Relaxed structures: Fm-3m Au(111) on Fm-3m LiH(100)

12 cells of Au(111) on 11 of LiH(100), with [10-1] along [01-2]; the film is strained by +2.7% and −2.9% in the plane and +0.2% along its normal. The learned potential PET-MAD placed the film on the substrate, for up to three pairs of terminations. DFT then relaxed up to 6 Å on each side of the interface, with the rest of the substrate held and the rest of the film rigid, and the same atoms of each slab alone.

The interface (Au60H99Li99), relaxed in r2SCAN+rVV10:
258
Lattice="2.822 8.4661 0 -8.4661 5.6441 0 0 0 43.2" pbc="T T F"
H -1.411 1.412 7.529
H -4.233 4.234 7.529
H -1.411 4.234 7.529
H 1.411 4.234 7.529
H -7.055 7.056 7.529
H -4.233 7.056 7.529
H -1.411 7.056 7.529
H 1.411 7.056 7.529
H -4.233 9.878 7.529
H -1.411 9.878 7.529
H -4.233 12.7 7.529
Li -2.823 2.821 7.592
Li -0.001 2.821 7.592
Li -5.645 5.643 7.592
Li -2.823 5.643 7.592
Li -0.001 5.643 7.592
Li -5.645 8.465 7.592
Li -2.823 8.465 7.592
Li -0.001 8.465 7.592
Li 2.821 8.465 7.592
Li -5.645 11.287 7.592
Li -2.823 11.287 7.592
H 0.001 0.001 9.516
Li -1.413 1.412 9.512
H -2.821 2.823 9.516
H 0.001 2.823 9.516
Li -4.235 4.234 9.512
Li -1.413 4.234 9.512
Li 1.409 4.234 9.512
H -5.643 5.645 9.516
H -2.821 5.645 9.516
H 0.001 5.645 9.516
Li -7.057 7.056 9.512
Li -4.235 7.056 9.512
Li -1.413 7.056 9.512
Li 1.409 7.056 9.512
H -5.643 8.467 9.516
H -2.821 8.467 9.516
H 0.001 8.467 9.516
Li -4.235 9.878 9.512
Li -1.413 9.878 9.512
H -5.643 11.289 9.516
H -2.821 11.289 9.516
Li -4.235 12.7 9.512
Li 0 0 11.494
H -1.411 1.411 11.494
Li -2.822 2.822 11.494
Li 0 2.822 11.494
H -4.233 4.233 11.494
H -1.411 4.233 11.494
H 1.411 4.233 11.494
Li -5.644 5.644 11.494
Li -2.822 5.644 11.494
Li 0 5.644 11.494
H -7.055 7.055 11.494
H -4.233 7.055 11.494
H -1.411 7.055 11.494
H 1.411 7.055 11.494
Li -5.644 8.466 11.494
Li -2.822 8.466 11.494
Li 0 8.466 11.494
H -4.233 9.877 11.494
H -1.411 9.877 11.494
Li -5.644 11.288 11.494
Li -2.822 11.288 11.494
H -4.233 12.699 11.494
H 0 0 13.49
Li -1.411 1.411 13.49
H -2.822 2.822 13.49
H 0 2.822 13.49
Li -4.233 4.233 13.49
Li -1.411 4.233 13.49
Li 1.411 4.233 13.49
H -5.644 5.644 13.49
H -2.822 5.644 13.49
H 0 5.644 13.49
Li -7.055 7.055 13.49
Li -4.233 7.055 13.49
Li -1.411 7.055 13.49
Li 1.411 7.055 13.49
H -5.644 8.466 13.49
H -2.822 8.466 13.49
H 0 8.466 13.49
Li -4.233 9.877 13.49
Li -1.411 9.877 13.49
H -5.644 11.288 13.49
H -2.822 11.288 13.49
Li -4.233 12.699 13.49
Li 0 0 15.485
H -1.411 1.411 15.485
Li -2.822 2.822 15.485
Li 0 2.822 15.485
H -4.233 4.233 15.485
H -1.411 4.233 15.485
H 1.411 4.233 15.485
Li -5.644 5.644 15.485
Li -2.822 5.644 15.485
Li 0 5.644 15.485
H -7.055 7.055 15.485
H -4.233 7.055 15.485
H -1.411 7.055 15.485
H 1.411 7.055 15.485
Li -5.644 8.466 15.485
Li -2.822 8.466 15.485
Li 0 8.466 15.485
H -4.233 9.877 15.485
H -1.411 9.877 15.485
Li -5.644 11.288 15.485
Li -2.822 11.288 15.485
H -4.233 12.699 15.485
H 0 0 17.481
Li -1.411 1.411 17.481
H -2.822 2.822 17.481
H 0 2.822 17.481
Li -4.233 4.233 17.481
Li -1.411 4.233 17.481
Li 1.411 4.233 17.481
H -5.644 5.644 17.481
H -2.822 5.644 17.481
H 0 5.644 17.481
Li -7.055 7.055 17.481
Li -4.233 7.055 17.481
Li -1.411 7.055 17.481
Li 1.411 7.055 17.481
H -5.644 8.466 17.481
H -2.822 8.466 17.481
H 0 8.466 17.481
Li -4.233 9.877 17.481
Li -1.411 9.877 17.481
H -5.644 11.288 17.481
H -2.822 11.288 17.481
Li -4.233 12.699 17.481
Li 0.003 0.01 19.49
H -1.408 1.426 19.479
Li -2.834 2.812 19.477
Li -0.003 2.812 19.459
H -4.222 4.234 19.473
H -1.398 4.236 19.488
H 1.396 4.238 19.484
Li -5.64 5.644 19.487
Li -2.827 5.646 19.476
Li 0.001 5.663 19.459
H -1.405 7.038 19.481
H 1.408 7.05 19.478
H -7.061 7.075 19.479
H -4.232 7.052 19.473
Li -5.637 8.463 19.477
Li -2.826 8.465 19.486
Li -0.002 8.465 19.49
H -4.245 9.876 19.469
H -1.409 9.875 19.466
Li -5.633 11.303 19.477
Li -2.823 11.286 19.485
H -4.236 12.704 19.468
Li -1.41 4.231 21.399
Li 1.412 4.253 21.383
H -2.83 8.444 21.446
H -0.002 8.459 21.45
H -2.824 11.286 21.441
H 0.006 0.034 21.451
Li -1.436 1.412 21.496
H -2.799 2.845 21.495
Li -4.225 4.21 21.497
H -2.784 5.609 21.511
H -5.633 5.655 21.452
Li -4.227 7.046 21.478
Li -7.052 7.074 21.502
Li -1.408 7.052 21.505
Li 1.433 7.077 21.496
H -5.683 8.497 21.493
Li -4.249 9.887 21.494
Li -1.436 9.857 21.475
H -5.675 11.277 21.487
Li -4.211 12.715 21.473
H -0.007 2.895 21.581
H 0.01 5.596 21.585
H -1.468 1.414 23.414
H -4.23 4.183 23.445
H -4.223 7.034 23.387
H -1.376 7.046 23.448
H -7.077 7.114 23.436
H 1.463 7.123 23.392
H -1.454 9.836 23.364
H -4.263 9.886 23.388
H -4.203 12.733 23.358
Li -5.629 5.616 23.487
Li -8.441 5.663 23.493
Li -2.875 5.665 23.549
Li -5.567 8.409 23.532
Li -2.832 8.457 23.496
Li -0.005 8.487 23.51
Li -2.837 11.258 23.511
Li -2.942 2.714 23.569
Li -0.077 2.696 23.597
Li 0.055 5.83 23.606
Li -5.541 11.417 23.562
H -1.425 4.186 24.047
H 1.443 4.441 24.143
Au -1.449 4.104 25.818
Au 1.436 4.725 25.869
Au -4.245 3.428 26.114
Au -0.505 6.991 26.099
Au 2.311 7.583 26.134
Au 0.491 9.752 26.109
Au 0.495 1.897 26.163
Au -6.132 5.484 26.223
Au -3.308 6.254 26.199
Au -5.095 8.335 26.238
Au -2.316 9.12 26.179
Au -4.216 11.175 26.176
Au -0.247 5.236 28.32
Au -1.158 2.511 28.443
Au -3.013 4.585 28.478
Au -2.094 7.405 28.539
Au 0.696 8.102 28.523
Au -6.826 8.829 28.479
Au -1.133 10.26 28.526
Au -5.954 11.573 28.463
Au -7.797 5.965 28.554
Au -4.947 6.687 28.569
Au -3.976 9.537 28.559
Au -3.055 12.336 28.56
Au -0.937 0.842 30.862
Au -2.818 2.959 30.862
Au 0.004 3.664 30.862
Au -4.699 5.075 30.862
Au -1.877 5.781 30.862
Au 0.945 6.486 30.862
Au -6.581 7.192 30.862
Au -3.759 7.897 30.862
Au -0.937 8.603 30.862
Au -5.64 10.014 30.862
Au -2.818 10.719 30.862
Au -4.699 12.836 30.862
Au 0.307 2.01 33.236
Au -4.396 3.421 33.236
Au -1.574 4.127 33.236
Au 1.248 4.832 33.236
Au -6.277 5.538 33.236
Au -3.455 6.243 33.236
Au -0.633 6.949 33.236
Au 2.189 7.654 33.236
Au -5.337 8.36 33.236
Au -2.515 9.065 33.236
Au 0.307 9.771 33.236
Au -4.396 11.182 33.236
Au -1.272 2.48 35.669
Au -3.153 4.596 35.669
Au -0.331 5.302 35.669
Au -7.857 6.007 35.669
Au -5.035 6.713 35.669
Au -2.213 7.418 35.669
Au 0.609 8.124 35.669
Au -6.916 8.829 35.669
Au -4.094 9.535 35.669
Au -1.272 10.241 35.669
Au -5.976 11.652 35.669
Au -3.153 12.357 35.669

The strained slab of Fm-3m Au(111) alone (Au60), relaxed in r2SCAN+rVV10:
60
Lattice="2.822 8.4661 0 -8.4661 5.6441 0 0 0 23.04" pbc="T T F"
Au 0.498 2.023 6.798
Au -4.205 3.434 6.798
Au -1.383 4.14 6.798
Au 1.439 4.845 6.798
Au -6.087 5.551 6.798
Au -3.265 6.256 6.798
Au -0.443 6.962 6.798
Au 2.379 7.667 6.798
Au -5.146 8.373 6.798
Au -2.323 9.078 6.798
Au 0.499 9.784 6.798
Au -4.205 11.195 6.798
Au -1.136 2.494 9.177
Au -5.84 3.904 9.178
Au -3.017 4.61 9.178
Au -0.195 5.316 9.178
Au -7.721 6.021 9.177
Au -4.899 6.727 9.177
Au -2.076 7.432 9.177
Au 0.745 8.138 9.177
Au -6.78 8.843 9.177
Au -3.958 9.548 9.177
Au -1.136 10.254 9.178
Au -5.839 11.665 9.178
Au -0.885 0.86 11.523
Au -2.767 2.977 11.523
Au 0.055 3.682 11.523
Au -4.648 5.093 11.523
Au -1.826 5.799 11.523
Au 0.996 6.505 11.523
Au -6.529 7.21 11.523
Au -3.707 7.915 11.523
Au -0.885 8.621 11.523
Au -5.589 10.032 11.523
Au -2.767 10.738 11.523
Au -4.648 12.854 11.523
Au 0.359 2.028 13.896
Au -4.345 3.439 13.896
Au -1.523 4.145 13.896
Au 1.299 4.85 13.896
Au -6.226 5.556 13.896
Au -3.404 6.261 13.896
Au -0.582 6.967 13.896
Au 2.24 7.672 13.896
Au -5.285 8.378 13.896
Au -2.463 9.083 13.896
Au 0.359 9.789 13.896
Au -4.345 11.2 13.896
Au -1.221 2.498 16.329
Au -3.102 4.615 16.329
Au -0.28 5.32 16.329
Au -7.805 6.026 16.329
Au -4.983 6.731 16.329
Au -2.161 7.437 16.329
Au 0.661 8.142 16.329
Au -6.865 8.848 16.329
Au -4.043 9.553 16.329
Au -1.221 10.259 16.329
Au -5.924 11.67 16.329
Au -3.102 12.375 16.329
